Relaxed crystal structures

Ca2Ni2Zn (Immm), relaxed in r2SCAN:
{"group": "Immm", "cell": {"a": 4.12, "b": 5.242, "c": 8.734}, "sites": [["Ca", "4i", 0, 0, 0.3027], ["Ni", "4g", 0, 0.258, 0], ["Zn", "2b", 0, 0.5, 0.5]]}

Ba2Sr3Pd (Immm), relaxed in r2SCAN:
{"group": "Immm", "cell": {"a": 4.504, "b": 6.042, "c": 22.513}, "sites": [["Ba", "4i", 0, 0, 0.1954], ["Sr", "2a", 0, 0, 0], ["Sr", "4i", 0, 0, 0.409], ["Pd", "2d", 0.5, 0, 0.5]]}

Ba2Sr3Pd (Cmcm), relaxed in r2SCAN:
{"group": "Cmcm", "cell": {"a": 4.298, "b": 14.419, "c": 18.768}, "sites": [["Ba", "8f", 0, 0.1332, 0.0575], ["Sr", "8f", 0, 0.4126, 0.151], ["Sr", "4c", 0, 0.6698, 0.25], ["Pd", "4c", 0, 0.0173, 0.25]]}

Ba2Sr3Pd (Cmcm), relaxed in PBEsol:
{"group": "Cmcm", "cell": {"a": 4.255, "b": 14.075, "c": 17.863}, "sites": [["Ba", "8f", 0, 0.1371, 0.0585], ["Sr", "8f", 0, 0.4206, 0.1481], ["Sr", "4c", 0, 0.6826, 0.25], ["Pd", "4c", 0, 0.0277, 0.25]]}

CaPd8 (I4/mmm), relaxed in r2SCAN:
{"group": "I4/mmm", "cell": {"a": 8.473, "c": 3.973}, "sites": [["Ca", "2a", 0, 0, 0], ["Pd", "8h", 0.3287, 0.3287, 0], ["Pd", "8i", 0.3366, 0, 0]]}
